Relaxed point defects in MgSiB2O6 (R-3)

Each is one defect in a periodic cell, named by the atoms that it adds and removes. Nearby atoms may have rearranged, and its site needn't be the most stable one. Unless it was free, the lattice is the bulk crystal's, which may come from another functional.

One O vacancy (B26Mg13O77Si13), relaxed in r2SCAN:
129
Lattice="-2.2432 9.0659 4.6986 8.9729 -2.5902 4.6986 6.7297 6.4756 -4.6986" pbc="T T T"
Si 4.496 5.221 -2.359
Si 8.969 5.202 -2.359
Si 6.738 8.928 -2.338
B 6.733 6.705 -1.466
B 4.494 2.614 -1.335
O 3.954 3.881 -1.287
O 8.399 3.865 -1.303
O 10.406 5.367 -1.299
O 5.928 5.559 -1.349
O 3.6 6.367 -1.309
O 8.092 6.411 -1.337
B 11.221 6.475 -1.34
O 8.181 9.202 -1.3
O 5.86 10.119 -1.263
B 4.499 10.312 -1.326
Mg 2.23 3.88 0.003
Mg 11.212 3.883 -0.013
Mg 6.724 3.96 -0.031
Mg 4.434 7.746 0.045
Mg 8.982 7.761 -0.013
Mg 6.728 11.641 -0.005
O 0.908 1.421 1.185
O 14.003 3.935 1.247
O 2.837 0.035 1.277
B 2.27 1.286 1.282
B 6.736 1.301 1.318
O 5.368 1.433 1.289
O 9.852 1.437 1.286
O 3.062 2.409 1.283
O 7.536 2.419 1.285
O 12.022 2.419 1.296
O 0.565 3.884 1.315
O 5.059 3.93 1.291
O 9.536 3.931 1.29
B 4.482 5.175 1.333
B 8.969 5.183 1.326
B 13.436 5.18 1.301
O 3.116 5.314 1.294
O 7.602 5.323 1.289
O 12.069 5.319 1.28
O 0.803 6.265 1.301
O 5.28 6.296 1.297
O 9.768 6.301 1.294
O 14.255 6.276 1.301
O 2.794 7.807 1.3
O 7.275 7.808 1.259
O 11.78 7.804 1.301
B 2.239 9.066 1.334
B 6.722 9.066 1.318
B 11.215 9.057 1.331
O 5.352 9.2 1.295
O 9.847 9.201 1.291
O 3.046 10.181 1.297
O 7.528 10.179 1.291
O 5.051 11.702 1.291
O 9.534 11.694 1.292
B 4.495 12.961 1.329
O 3.129 13.106 1.312
O 7.603 13.087 1.297
O 5.298 14.075 1.284
Si 4.494 2.585 2.341
Si 8.97 2.591 2.337
Si 6.726 6.476 2.34
Si 11.206 6.471 2.345
Si 4.486 10.369 2.348
Si 8.968 10.361 2.341
Si 2.233 6.459 2.353
O 8.174 -1.118 3.384
O 5.86 -0.146 3.393
O 10.344 -0.131 3.374
B 8.975 0 3.352
O 3.936 1.255 3.394
O 8.409 1.253 3.392
O 5.93 2.77 3.396
O 10.412 2.769 3.393
O 3.609 3.74 3.389
O 8.098 3.748 3.396
B 2.237 3.859 3.358
B 6.731 3.886 3.359
B 11.202 3.892 3.358
O 1.673 5.115 3.403
O 6.164 5.14 3.394
O 10.629 5.14 3.396
O -0.801 6.646 3.4
O 12.65 6.617 3.404
O 3.68 6.652 3.398
O 8.166 6.658 3.387
O 1.368 7.623 3.398
O 5.852 7.635 3.39
O 10.34 7.634 3.4
B 0.001 7.765 3.362
B 4.483 7.77 3.363
B 8.972 7.772 3.359
O -0.558 9.021 3.389
O 3.92 9.027 3.397
O 8.402 9.024 3.388
O 12.921 8.987 3.404
O 10.408 10.535 3.397
O 1.444 10.563 3.393
O 5.923 10.551 3.392
O 3.619 11.537 3.397
O 8.09 11.525 3.394
O 12.584 11.496 3.397
B 11.216 11.648 3.356
B 6.722 11.672 3.36
O 10.656 12.903 3.385
Mg 6.735 1.292 4.696
Mg 4.483 5.171 4.693
Mg 8.968 5.166 4.701
Mg 2.254 9.066 4.689
Mg 6.731 9.069 4.691
Mg 11.228 9.068 4.697
B 8.98 2.544 6.044
O 7.61 2.699 6.007
O 5.295 3.693 5.998
O 7.297 5.208 5.992
B 2.24 6.474 6.026
B 6.735 6.466 6.02
O 5.366 6.606 5.985
O 9.847 6.614 5.993
O 3.049 7.587 5.988
O 7.538 7.583 5.982
O 5.056 9.109 5.983
O 9.545 9.114 5.987
B 8.978 10.368 6.025
Si 6.737 3.862 7.046
Si 4.49 7.768 7.034
Si 8.976 7.776 7.037
Mg 6.729 6.466 9.366
